Relaxed structures: Pnma SrSnO3(001) on P-4m2 AlInP2(112) [zincblende (110)]

1 cell of SrSnO3(001) on 1 of AlInP2(112), with [100] along [1-10]; the film is strained by −0.7% and −1.1% in the plane and +0.8% along its normal. The learned potential PET-MAD placed the film on the substrate, for up to three pairs of terminations. DFT then relaxed up to 6 Å on each side of the interface, with the rest of the substrate held and the rest of the film rigid, and the same atoms of each slab alone.

The interface (9 Al, 9 In, 42 O, 18 P, 14 Sn and 14 Sr atoms), relaxed in r2SCAN+rVV10:
106
Lattice="5.6563 0 0 0 8.0216 0 0 0 51.2" pbc="T T F"
P 4.181 5.844 6.866
P 3.98 2.04 7.028
In 5.264 7.989 7.545
Al 5.234 3.911 7.591
In 2.826 5.938 9.041
Al 2.815 1.945 9.089
P 1.394 3.85 9.067
P 1.422 0.022 9.26
P 4.225 1.855 11.043
In 5.631 3.963 11.185
P 4.2 6.053 11.212
Al 5.641 7.956 11.176
P 1.414 7.875 13.067
In 2.828 1.949 13.157
P 1.414 4.045 13.247
Al 2.828 5.96 13.157
P 4.242 5.881 15.072
Al 0 3.966 15.162
In 0 7.977 15.162
P 4.242 2.051 15.252
P 1.414 3.887 17.077
Al 2.828 1.972 17.167
In 2.828 5.983 17.167
P 1.414 0.057 17.257
P 4.231 1.881 19.095
In 5.651 3.973 19.171
Al 0.005 7.997 19.164
P 4.251 6.079 19.272
P 1.46 7.91 21.057
In 2.862 2.011 21.232
Al 2.853 5.979 21.21
P 1.424 4.093 21.26
In 5.516 7.897 22.965
Al 5.631 4.079 23.126
P 4.294 2.102 23.318
P 4.041 5.861 23.254
O 0.857 4.094 24.711
O 0.968 7.786 24.857
Sr 2.161 1.908 25.526
Sr 2.288 5.923 25.904
Sn 5.128 3.909 26.167
Sn 5.168 7.929 26.203
O 5.401 1.917 26.26
O 4.902 5.917 26.448
O 3.322 0.165 26.996
O 3.297 3.66 26.987
O 0.6 3.91 27.826
O 0.59 7.95 27.881
O 2.463 5.924 28.519
Sn 2.361 3.925 28.843
Sn 2.368 7.923 28.85
Sr 5.125 1.922 28.907
Sr 5.33 5.92 29.021
O 2.389 1.915 29.206
O 3.964 4.117 30.137
O 3.963 7.726 30.142
O 1.163 4.203 30.509
O 1.164 7.64 30.509
O 5.294 1.911 31.375
Sr 2.269 1.911 31.793
Sn 5.229 3.916 31.773
Sr 2.533 5.921 31.751
Sn 5.23 7.927 31.772
O 5.165 5.921 32.169
O 3.639 0.193 33.035
O 3.638 3.628 33.036
O 0.811 0.193 33.391
O 0.81 3.628 33.39
O 2.337 5.922 34.257
Sr 5.097 1.911 34.633
Sn 2.401 3.916 34.653
Sr 5.361 5.921 34.674
Sn 2.401 7.927 34.654
O 2.466 1.91 35.05
O 3.992 4.203 35.917
O 3.992 7.64 35.917
O 1.163 4.203 36.272
O 1.164 7.64 36.272
O 5.294 1.911 37.138
Sn 5.229 3.916 37.536
Sr 2.533 5.921 37.514
Sn 5.23 7.927 37.535
Sr 2.269 1.911 37.556
O 5.165 5.921 37.932
O 3.639 0.193 38.798
O 3.638 3.628 38.799
O 0.811 0.193 39.154
O 0.81 3.628 39.153
O 2.299 5.921 40.022
Sr 5.114 1.91 40.394
Sn 2.402 3.917 40.431
Sr 5.41 5.922 40.364
Sn 2.402 7.924 40.432
O 2.502 1.91 40.843
O 4.121 4.167 41.489
O 4.121 7.675 41.491
O 1.228 4.158 42.141
O 1.227 7.684 42.141
O 5.523 1.911 43.122
Sn 5.128 3.972 43.215
Sn 5.128 7.871 43.217
Sr 2.402 1.912 43.368
Sr 2.425 5.923 43.62
O 5.551 5.921 43.777
O 3.524 3.836 44.314
O 3.523 8.005 44.315

The strained slab of Pnma SrSnO3(001) alone (42 O, 14 Sn and 14 Sr atoms), relaxed in r2SCAN+rVV10:
70
Lattice="5.6563 0 0 0 8.0216 0 0 0 33.6" pbc="T T F"
O 1.315 4.003 7.142
O 1.315 7.847 7.142
O 4.991 1.914 7.692
Sr 2.421 1.914 7.793
Sr 2.448 5.925 8.072
Sn 5.377 3.866 8.242
Sn 5.377 7.984 8.242
O 4.995 5.925 8.347
O 3.617 0.156 9.304
O 3.618 3.672 9.305
O 0.723 0.152 9.968
O 0.723 3.676 9.968
O 2.351 5.925 10.606
Sn 2.446 3.917 11.014
Sn 2.446 7.932 11.014
Sr 5.095 1.914 11.087
Sr 5.391 5.924 11.06
O 2.55 1.914 11.429
O 4.032 4.206 12.294
O 4.033 7.643 12.293
O 1.222 4.206 12.658
O 1.223 7.643 12.658
O 5.352 1.914 13.524
Sr 2.328 1.914 13.942
Sn 5.288 3.919 13.922
Sr 2.592 5.925 13.9
Sn 5.288 7.93 13.921
O 5.224 5.925 14.318
O 3.698 0.196 15.184
O 3.697 3.631 15.185
O 0.87 0.196 15.54
O 0.869 3.631 15.539
O 2.396 5.925 16.406
Sr 5.156 1.914 16.782
Sn 2.459 3.919 16.802
Sr 5.42 5.925 16.823
Sn 2.46 7.93 16.803
O 2.524 1.914 17.199
O 4.051 4.206 18.066
O 4.051 7.643 18.066
O 1.222 4.206 18.421
O 1.223 7.643 18.421
O 5.352 1.914 19.287
Sr 2.328 1.914 19.705
Sn 5.288 3.919 19.685
Sr 2.592 5.925 19.663
Sn 5.288 7.93 19.684
O 5.224 5.925 20.081
O 3.698 0.196 20.947
O 3.697 3.631 20.948
O 0.87 0.196 21.302
O 0.869 3.631 21.302
O 2.358 5.924 22.171
Sr 5.173 1.914 22.543
Sr 5.469 5.925 22.513
Sn 2.461 3.92 22.58
Sn 2.461 7.928 22.581
O 2.561 1.913 22.992
O 4.179 4.17 23.638
O 4.179 7.678 23.64
O 1.287 4.161 24.29
O 1.286 7.688 24.29
O 5.582 1.914 25.271
Sn 5.187 3.975 25.364
Sn 5.187 7.874 25.366
Sr 2.461 1.916 25.517
Sr 2.484 5.926 25.769
O 5.61 5.924 25.926
O 3.583 3.839 26.462
O 3.582 8.009 26.463

The interface (9 Al, 9 In, 42 O, 18 P, 14 Sn and 14 Sr atoms), relaxed in r2SCAN+rVV10:
106
Lattice="5.6563 0 0 0 8.0216 0 0 0 51.2" pbc="T T F"
P 4.181 5.844 6.879
P 3.98 2.04 7.042
Al 5.234 3.911 7.605
In 5.264 7.989 7.558
Al 2.815 1.945 9.102
P 1.394 3.85 9.081
In 2.826 5.938 9.055
P 1.422 0.022 9.273
P 4.225 1.855 11.056
In 5.631 3.963 11.198
P 4.2 6.053 11.226
Al 5.641 7.956 11.189
P 1.414 7.875 13.08
In 2.828 1.949 13.17
Al 2.828 5.96 13.17
P 1.414 4.045 13.26
P 4.242 5.881 15.085
Al 0 3.966 15.175
In 0 7.977 15.175
P 4.242 2.051 15.265
P 1.414 3.887 17.091
Al 2.828 1.972 17.181
In 2.828 5.983 17.181
P 1.414 0.057 17.271
P 4.232 1.873 19.097
In 5.613 3.986 19.14
Al 0.012 7.992 19.195
P 4.236 6.094 19.305
P 1.456 7.901 21.113
In 2.823 2.017 21.202
P 1.403 4.098 21.189
Al 2.832 5.974 21.246
Al 0.076 4.288 23.111
In 5.543 7.893 23.064
P 4.425 2.171 23.156
P 3.992 5.913 23.33
O 1.125 4.815 24.416
O 3.53 2.025 24.515
O 0.411 7.684 25.188
Sn 0.155 2.026 25.84
Sr 2.877 3.905 25.918
Sn 0.143 5.822 25.89
Sr 2.992 7.992 25.881
O 5.301 3.987 26.502
O 1.716 6.107 27.141
O 1.712 1.697 27.237
O 4.457 6.428 27.346
O 4.526 1.503 27.426
O 3.068 3.924 28.425
Sr 0.29 7.942 28.74
Sn 3.021 1.896 28.769
Sn 3.008 5.928 28.752
Sr 0.056 3.883 28.881
O 2.886 7.91 29.184
O 1.423 5.631 30.029
O 1.445 2.193 30.062
O 4.26 2.193 30.377
O 4.26 5.63 30.377
O 0.13 7.923 31.243
Sn 0.194 1.907 31.64
Sr 2.891 3.912 31.619
Sn 0.195 5.918 31.641
Sr 3.154 7.923 31.661
O 0.259 3.912 32.037
O 1.785 1.619 32.903
O 1.786 6.205 32.904
O 4.613 1.619 33.258
O 4.614 6.205 33.258
O 3.087 3.912 34.125
Sn 3.022 1.907 34.522
Sr 0.063 3.912 34.542
Sn 3.023 5.918 34.521
Sr 0.327 7.923 34.501
O 2.958 7.923 34.918
O 1.432 2.194 35.785
O 1.432 5.63 35.785
O 4.26 2.193 36.14
O 4.26 5.63 36.14
O 0.13 7.923 37.006
Sn 0.194 1.907 37.403
Sr 2.891 3.912 37.382
Sn 0.195 5.918 37.404
Sr 3.154 7.923 37.423
O 0.259 3.912 37.8
O 1.785 1.619 38.666
O 1.786 6.205 38.666
O 4.613 1.619 39.021
O 4.614 6.205 39.021
O 2.978 3.901 39.861
Sn 3.045 1.916 40.302
Sr 0.137 3.945 40.254
Sn 3.013 5.909 40.289
Sr 0.319 7.932 40.269
O 3.028 7.922 40.703
O 1.328 2.103 41.35
O 4.387 5.413 41.631
O 1.563 5.749 41.822
O 4.221 2.185 42.094
O 0.098 7.928 42.886
Sn 0.356 1.97 43.098
Sn 5.577 5.891 43.137
Sr 3.001 7.937 43.22
Sr 2.942 3.974 43.448
O 0.338 3.967 43.602
O 1.924 1.78 44.238
O 4.018 6.04 44.327

The strained slab of Pnma SrSnO3(001) alone (42 O, 14 Sn and 14 Sr atoms), relaxed in r2SCAN+rVV10:
70
Lattice="5.6563 0 0 0 8.0216 0 0 0 33.6" pbc="T T F"
O 2.022 5.823 7.023
O 4.109 2.03 7.084
O 0.063 7.889 7.748
Sr 3.089 7.88 7.888
Sr 3.036 3.906 8.097
Sn 0.027 1.862 8.208
Sn 0.449 5.956 8.18
O 0.278 3.918 8.411
O 1.815 1.649 9.229
O 4.43 6.084 9.459
O 1.574 6.363 9.752
O 4.709 1.742 9.951
O 3.006 3.921 10.629
Sn 3.002 1.909 11.007
Sr 0.087 3.93 11.035
Sn 3.022 5.929 11.032
Sr 0.225 7.926 11.062
O 3.087 7.937 11.429
O 1.407 2.152 12.247
O 1.477 5.614 12.372
O 4.257 2.205 12.646
O 4.258 5.642 12.646
O 0.128 7.934 13.512
Sn 0.192 1.918 13.909
Sr 2.889 3.924 13.888
Sn 0.193 5.929 13.91
Sr 3.152 7.934 13.93
O 0.257 3.924 14.306
O 1.783 1.631 15.172
O 1.783 6.217 15.173
O 4.611 1.63 15.528
O 4.612 6.217 15.527
O 3.085 3.923 16.394
Sn 3.02 1.918 16.791
Sr 0.06 3.924 16.811
Sn 3.021 5.929 16.79
Sr 0.324 7.934 16.77
O 2.956 7.935 17.188
O 1.43 2.205 18.054
O 1.43 5.642 18.054
O 4.257 2.205 18.409
O 4.258 5.642 18.409
O 0.128 7.934 19.275
Sn 0.192 1.918 19.672
Sr 2.889 3.924 19.651
Sn 0.193 5.929 19.673
Sr 3.152 7.934 19.693
O 0.257 3.924 20.069
O 1.783 1.631 20.935
O 1.783 6.217 20.936
O 4.611 1.63 21.291
O 4.612 6.217 21.29
O 2.976 3.913 22.13
Sr 0.135 3.957 22.523
Sr 0.317 7.943 22.538
Sn 3.042 1.927 22.571
Sn 3.011 5.92 22.558
O 3.026 7.934 22.972
O 1.326 2.114 23.619
O 4.385 5.425 23.9
O 1.561 5.761 24.091
O 4.219 2.197 24.363
O 0.096 7.939 25.155
Sn 0.354 1.982 25.367
Sn 5.575 5.903 25.406
Sr 2.999 7.949 25.49
Sr 2.94 3.986 25.717
O 0.336 3.979 25.871
O 1.922 1.792 26.507
O 4.016 6.051 26.596
